Relaxed structures: P6/mmm La10Si8O3(10-10) on Fm-3m Pd(111)

1 cell of La10Si8O3(10-10) on 8 of Pd(111), with [0001] along [1-21]; the film is strained by +2.4% and +0.7% in the plane and −1.1% along its normal. The learned potential PET-MAD placed the film on the substrate, for up to three pairs of terminations. DFT then relaxed up to 6 Å on each side of the interface, with the rest of the substrate held and the rest of the film rigid, and the same atoms of each slab alone.

The interface (20 La, 6 O, 48 Pd and 16 Si atoms), relaxed in r2SCAN+rVV10:
90
Lattice="0 4.7731 0 -11.023 0 0 0 0 43.2" pbc="T T F"
Pd -9.642 0.795 6.618
Pd -6.887 0.795 6.618
Pd -4.131 0.795 6.618
Pd -1.375 0.795 6.618
Pd -11.02 3.182 6.618
Pd -8.265 3.182 6.618
Pd -5.509 3.182 6.618
Pd -2.753 3.182 6.618
Pd -8.266 1.588 8.873
Pd -5.511 1.588 8.873
Pd -2.755 1.588 8.873
Pd 0.001 1.588 8.873
Pd -9.644 3.974 8.873
Pd -6.888 3.974 8.873
Pd -4.133 3.974 8.873
Pd -1.377 3.974 8.873
Pd -8.267 0 11.101
Pd -5.512 0 11.101
Pd -2.756 0 11.101
Pd 0 0 11.101
Pd -9.645 2.387 11.101
Pd -6.889 2.387 11.101
Pd -4.134 2.387 11.101
Pd -1.378 2.387 11.101
Pd -9.669 0.814 13.307
Pd -6.87 0.815 13.306
Pd -8.27 3.22 13.313
Pd -5.504 3.196 13.342
Pd -0.011 3.195 13.344
Pd -4.119 0.793 13.353
Pd -1.396 0.792 13.353
Pd -2.757 3.178 13.37
Pd -8.271 1.581 15.453
Pd -5.464 1.593 15.568
Pd -0.055 1.593 15.569
Pd -9.639 4.041 15.579
Pd -6.903 4.041 15.575
Pd -4.14 3.974 15.636
Pd -1.379 3.974 15.637
Pd -2.759 1.612 15.663
Pd -9.586 2.342 17.622
Pd -6.959 2.346 17.619
Pd -2.764 0.06 17.872
Pd -10.937 4.734 17.93
Pd -5.613 4.739 17.928
Pd -4.146 2.399 18.101
Pd -1.382 2.397 18.101
Pd -8.275 4.643 18.727
Si -4.104 4.31 19.721
Si -1.431 4.309 19.724
La -10.17 2.004 20.043
La -6.391 2.008 20.046
Si -8.28 4.405 21.192
La -2.773 1.938 21.348
La -5.365 4.383 22.55
La -0.171 4.37 22.55
O -11.011 1.987 22.782
O -5.526 1.999 22.765
La -8.283 1.999 23.387
Si -2.765 4.381 24.182
Si -9.468 4.375 25.207
Si -7.086 4.392 25.208
La -4.822 2.017 25.279
La -0.707 1.973 25.278
La -8.274 1.993 27.255
O -2.764 1.995 27.259
Si -10.675 4.353 27.254
Si -5.874 4.402 27.253
La -2.759 4.382 27.252
La -4.818 2.011 29.229
La -0.713 1.974 29.228
Si -9.467 4.368 29.298
Si -7.088 4.391 29.3
Si -2.761 4.378 30.393
La -8.275 1.995 31.2
O -5.527 1.994 31.942
O -0.014 1.995 31.942
La -5.516 4.382 31.939
La -0.002 4.382 31.944
La -2.764 1.996 32.673
Si -8.274 4.378 33.506
Si -3.954 4.378 34.598
Si -1.576 4.376 34.598
La -10.293 1.994 34.712
La -6.256 1.992 34.712
O -8.274 1.99 36.135
La -2.76 1.996 36.494
Si -5.071 4.38 36.635
Si -0.457 4.377 36.635
La -8.272 4.385 36.672

The strained slab of P6/mmm La10Si8O3(10-10) alone (20 La, 6 O and 16 Si atoms), relaxed in r2SCAN+rVV10:
42
Lattice="0 4.7731 0 -11.023 0 0 0 0 30.24" pbc="T T F"
La -10.383 1.994 6.742
La -6.212 2.001 6.742
Si -3.963 4.386 6.766
Si -1.606 4.382 6.764
Si -8.298 4.383 7.544
La -2.785 1.997 8.472
O -10.774 1.992 9.148
O -5.822 2.002 9.144
La -5.542 4.389 9.326
La -0.031 4.378 9.328
La -8.296 1.998 10.067
Si -2.785 4.383 10.924
Si -9.486 4.376 12.008
Si -7.104 4.394 12.009
La -4.84 2.019 12.079
La -0.725 1.974 12.079
La -8.292 1.995 14.056
O -2.782 1.997 14.059
Si -10.693 4.355 14.055
Si -5.892 4.404 14.054
La -2.777 4.384 14.053
La -4.836 2.013 16.03
La -0.731 1.976 16.029
Si -9.485 4.37 16.099
Si -7.106 4.393 16.1
Si -2.779 4.38 17.194
La -8.293 1.997 18
O -5.544 1.996 18.743
O -0.032 1.997 18.742
La -5.534 4.383 18.74
La -0.02 4.384 18.745
La -2.782 1.998 19.474
Si -8.292 4.38 20.307
Si -3.971 4.38 21.399
Si -1.594 4.377 21.398
La -10.311 1.996 21.513
La -6.274 1.994 21.512
O -8.292 1.992 22.936
La -2.778 1.998 23.295
Si -5.088 4.382 23.436
Si -0.475 4.379 23.435
La -8.29 4.386 23.473

The interface (20 La, 6 O, 48 Pd and 16 Si atoms), relaxed in r2SCAN+rVV10:
90
Lattice="0 4.7731 0 -11.023 0 0 0 0 43.2" pbc="T T F"
Pd -9.642 0.795 6.599
Pd -6.887 0.795 6.599
Pd -4.131 0.795 6.599
Pd -1.375 0.795 6.599
Pd -11.02 3.182 6.599
Pd -8.265 3.182 6.599
Pd -5.509 3.182 6.599
Pd -2.753 3.182 6.599
Pd -8.266 1.588 8.855
Pd -5.511 1.588 8.855
Pd -2.755 1.588 8.855
Pd 0.001 1.588 8.855
Pd -9.644 3.974 8.855
Pd -6.888 3.974 8.855
Pd -4.133 3.974 8.855
Pd -1.377 3.974 8.855
Pd -8.267 0 11.082
Pd -5.512 0 11.082
Pd -2.756 0 11.082
Pd 0 0 11.082
Pd -9.645 2.387 11.082
Pd -6.889 2.387 11.082
Pd -4.134 2.387 11.082
Pd -1.378 2.387 11.082
Pd -9.652 0.804 13.327
Pd -6.89 0.83 13.301
Pd -4.127 0.804 13.326
Pd -1.378 0.812 13.319
Pd -8.273 3.2 13.303
Pd -5.506 3.201 13.302
Pd -2.752 3.195 13.32
Pd -0.005 3.194 13.321
Pd -6.89 4.047 15.499
Pd -10.994 1.609 15.574
Pd -8.3 1.604 15.555
Pd -5.478 1.605 15.554
Pd -2.785 1.611 15.573
Pd -9.64 3.954 15.577
Pd -4.14 3.955 15.575
Pd -1.378 4.031 15.563
Pd -6.888 2.459 17.638
Pd -1.378 2.325 17.714
Pd -10.943 0.016 17.843
Pd -2.838 0.017 17.84
Pd -8.241 0.029 17.857
Pd -5.539 0.033 17.856
Pd -9.631 2.379 18.163
Pd -4.148 2.381 18.163
Si -9.311 4.045 19.791
Si -4.487 4.042 19.793
La -1.387 3.876 19.958
La -6.901 1.596 20.055
O -1.388 1.51 20.841
La -10.43 1.556 21.911
La -3.372 1.555 21.906
Si -8.11 3.973 21.918
Si -5.692 3.974 21.916
Si -1.39 3.95 23.297
La -6.897 1.56 23.924
O -9.666 1.56 24.657
O -4.155 1.559 24.657
La -9.654 3.947 24.659
La -4.145 3.947 24.655
La -1.394 1.561 25.398
Si -6.902 3.946 26.205
Si -2.585 3.94 27.299
Si -0.204 3.957 27.299
La -4.847 1.538 27.369
La -8.962 1.582 27.37
La -1.392 1.558 29.346
La -6.899 3.947 29.343
Si -3.792 3.918 29.345
Si -10.015 3.967 29.345
O -6.905 1.56 29.35
La -4.854 1.539 31.319
La -8.959 1.576 31.32
Si -2.584 3.933 31.389
Si -0.205 3.956 31.391
Si -6.914 3.939 32.466
La -1.397 1.561 33.303
La -4.215 3.944 33.995
La -9.611 3.951 34.003
O -9.871 1.565 34.243
O -3.954 1.557 34.231
La -6.916 1.558 34.967
Si -1.402 3.935 35.747
La -3.484 1.554 36.549
La -10.338 1.563 36.556
Si -8.097 3.943 36.628
Si -5.727 3.936 36.629

The strained slab of P6/mmm La10Si8O3(10-10) alone (20 La, 6 O and 16 Si atoms), relaxed in r2SCAN+rVV10:
42
Lattice="0 4.7731 0 -11.023 0 0 0 0 30.24" pbc="T T F"
La -1.394 3.962 6.705
Si -9.276 3.952 6.84
Si -4.538 3.952 6.838
La -6.908 1.567 6.913
O -1.395 1.557 7.315
La -10.41 1.567 8.707
La -3.404 1.566 8.702
Si -5.721 3.953 8.849
Si -8.091 3.953 8.851
Si -1.395 3.951 9.974
La -6.903 1.566 10.782
O -9.671 1.566 11.502
O -4.16 1.565 11.502
La -9.659 3.954 11.504
La -4.149 3.953 11.499
La -1.398 1.568 12.242
Si -6.907 3.952 13.049
Si -2.589 3.946 14.143
Si -0.208 3.963 14.144
La -4.852 1.544 14.214
La -8.966 1.589 14.215
O -6.909 1.566 16.195
La -1.396 1.564 16.191
Si -3.796 3.924 16.19
Si -10.019 3.974 16.189
La -6.904 3.953 16.188
La -4.858 1.546 18.164
La -8.963 1.582 18.165
Si -2.589 3.94 18.234
Si -0.209 3.962 18.236
Si -6.919 3.945 19.311
La -1.401 1.568 20.148
La -9.615 3.958 20.848
La -4.22 3.95 20.84
O -9.875 1.571 21.088
O -3.958 1.563 21.076
La -6.92 1.565 21.812
Si -1.407 3.941 22.592
La -10.342 1.57 23.401
La -3.489 1.561 23.394
Si -8.101 3.949 23.473
Si -5.731 3.943 23.474

The interface (20 La, 6 O, 48 Pd and 16 Si atoms), relaxed in r2SCAN+rVV10:
90
Lattice="0 4.7731 0 -11.023 0 0 0 0 44.8" pbc="T T F"
Pd -9.642 0.795 6.623
Pd -6.887 0.795 6.623
Pd -4.131 0.795 6.623
Pd -1.375 0.795 6.623
Pd -11.02 3.182 6.623
Pd -8.265 3.182 6.623
Pd -5.509 3.182 6.623
Pd -2.753 3.182 6.623
Pd -8.266 1.588 8.878
Pd -5.511 1.588 8.878
Pd -2.755 1.588 8.878
Pd 0.001 1.588 8.878
Pd -9.644 3.974 8.878
Pd -6.888 3.974 8.878
Pd -4.133 3.974 8.878
Pd -1.377 3.974 8.878
Pd -8.267 0 11.106
Pd -5.512 0 11.106
Pd -2.756 0 11.106
Pd 0 0 11.106
Pd -9.645 2.387 11.106
Pd -6.889 2.387 11.106
Pd -4.134 2.387 11.106
Pd -1.378 2.387 11.106
Pd -4.072 0.738 13.338
Pd -9.664 0.836 13.334
Pd -6.891 0.861 13.277
Pd -8.284 3.231 13.306
Pd -5.481 3.197 13.339
Pd -1.377 0.778 13.388
Pd -2.756 3.125 13.415
Pd -0.018 3.196 13.352
Pd -5.365 1.485 15.45
Pd -6.891 4.1 15.43
Pd -8.286 1.678 15.528
Pd -0.03 1.638 15.618
Pd -1.418 3.943 15.648
Pd -9.664 4.031 15.563
Pd -2.737 1.552 15.783
Pd -4.139 3.861 15.762
Pd -6.568 2.507 17.426
Pd -8.2 0.037 17.742
Pd -0.046 0.034 17.797
Pd -9.671 2.417 17.918
Pd -2.752 0.004 18.014
Pd -5.412 0.109 17.982
Pd -1.413 2.407 18.149
Pd -4.168 2.449 18.898
La -7.45 2.304 19.732
La -10.273 4.69 20.27
O -7.933 4.69 20.344
La -2.955 0.017 20.657
Si -4.834 2.384 21.222
Si -0.788 2.326 22.15
Si -9.432 2.307 22.309
La -7.065 4.718 22.422
La -4.926 2.329 24.14
La -10.68 4.704 24.16
Si -8.165 2.338 24.294
Si -1.879 2.319 24.274
O -5.206 4.716 24.731
Si -9.355 2.338 26.328
Si -0.712 2.315 26.326
La -7.086 4.731 26.257
La -2.981 4.694 26.256
Si -5.029 2.325 27.422
La -10.543 4.715 28.228
La -7.784 2.329 28.968
La -2.27 2.329 28.972
O -7.794 4.714 28.971
O -2.282 4.715 28.97
La -5.033 4.716 29.711
Si -10.541 2.327 30.518
Si -6.224 2.321 31.612
Si -3.843 2.338 31.612
La -8.486 4.692 31.682
La -1.578 4.737 31.683
La -10.507 2.332 33.547
Si -2.586 2.332 33.62
O -10.336 4.717 33.647
Si -7.364 2.322 33.725
La -5.033 4.713 33.671
La -1.507 4.718 35.549
La -8.609 4.718 35.633
Si -3.788 2.327 35.709
Si -6.202 2.324 35.844
Si -10.584 2.33 36.563
La -4.745 4.714 37.428
O -2.511 4.706 38.05
La -1.936 2.335 38.213

The strained slab of P6/mmm La10Si8O3(10-10) alone (20 La, 6 O and 16 Si atoms), relaxed in r2SCAN+rVV10:
42
Lattice="0 4.7731 0 -11.023 0 0 0 0 32" pbc="T T F"
La -7.376 2.318 6.709
O -7.907 4.702 6.998
La -10.191 4.703 7.531
Si -5.031 2.317 8.408
Si -0.644 2.315 9.14
Si -9.242 2.317 9.247
La -2.96 4.703 9.338
La -6.952 4.704 9.433
Si -1.815 2.312 11.257
La -10.471 4.703 11.292
Si -8.081 2.321 11.353
La -4.941 2.317 11.39
O -4.923 4.703 11.425
La -7.022 4.721 13.287
La -2.917 4.685 13.286
Si -9.292 2.328 13.358
Si -0.648 2.305 13.356
Si -4.965 2.315 14.451
La -10.479 4.705 15.258
La -7.72 2.319 15.998
La -2.207 2.319 16.002
O -7.731 4.704 16
O -2.219 4.705 16
La -4.969 4.706 16.74
Si -10.478 2.318 17.547
Si -6.16 2.312 18.642
Si -3.779 2.329 18.642
La -8.423 4.683 18.712
La -1.514 4.728 18.713
La -10.444 2.322 20.576
Si -2.523 2.322 20.65
O -10.272 4.707 20.676
La -4.969 4.703 20.701
Si -7.301 2.313 20.755
La -1.444 4.708 22.579
Si -3.724 2.317 22.739
La -8.546 4.708 22.663
Si -6.138 2.314 22.874
Si -10.521 2.32 23.593
La -4.681 4.704 24.458
O -2.448 4.696 25.079
La -1.873 2.325 25.243
